Relaxed crystal structures

Ac2SiO5 (P21/c), relaxed in r2SCAN:
{"group": "P2_1/c", "cell": {"a": 9.452, "b": 7.923, "c": 7.263, "beta": 109.41}, "sites": [["Ac", "4e", 0.1092, 0.1606, 0.4027], ["Ac", "4e", 0.5015, 0.6252, 0.2318], ["Si", "4e", 0.2012, 0.5701, 0.4598], ["O", "4e", 0.2093, 0.4278, 0.6284], ["O", "4e", 0.1362, 0.4649, 0.2525], ["O", "4e", 0.3767, 0.6263, 0.5071], ["O", "4e", 0.0932, 0.7299, 0.4502], ["O", "4e", 0.3899, 0.3685, 0.0435]]}

NaYbSiO4 (Pnma), relaxed in r2SCAN:
{"group": "Pbnm", "cell": {"a": 5.085, "b": 11.031, "c": 6.342}, "sites": [["Na", "4a", 0, 0, 0], ["Yb", "4c", 0.9992, 0.2794, 0.25], ["Si", "4c", 0.44, 0.0994, 0.25], ["O", "4c", 0.7554, 0.1124, 0.25], ["O", "4c", 0.1656, 0.4605, 0.25], ["O", "8d", 0.2984, 0.1714, 0.0501]]}

Ra2SiO4 (Pnma), relaxed in HSE06:
{"group": "Pnma", "cell": {"a": 7.72, "b": 5.924, "c": 10.498}, "sites": [["Ra", "4c", 0.6634, 0.25, 0.4154], ["Ra", "4c", 0.9926, 0.25, 0.6938], ["Si", "4c", 0.2296, 0.25, 0.4199], ["O", "4c", 0.0185, 0.25, 0.4158], ["O", "4c", 0.3047, 0.25, 0.5671], ["O", "8d", 0.306, 0.0231, 0.3509]]}
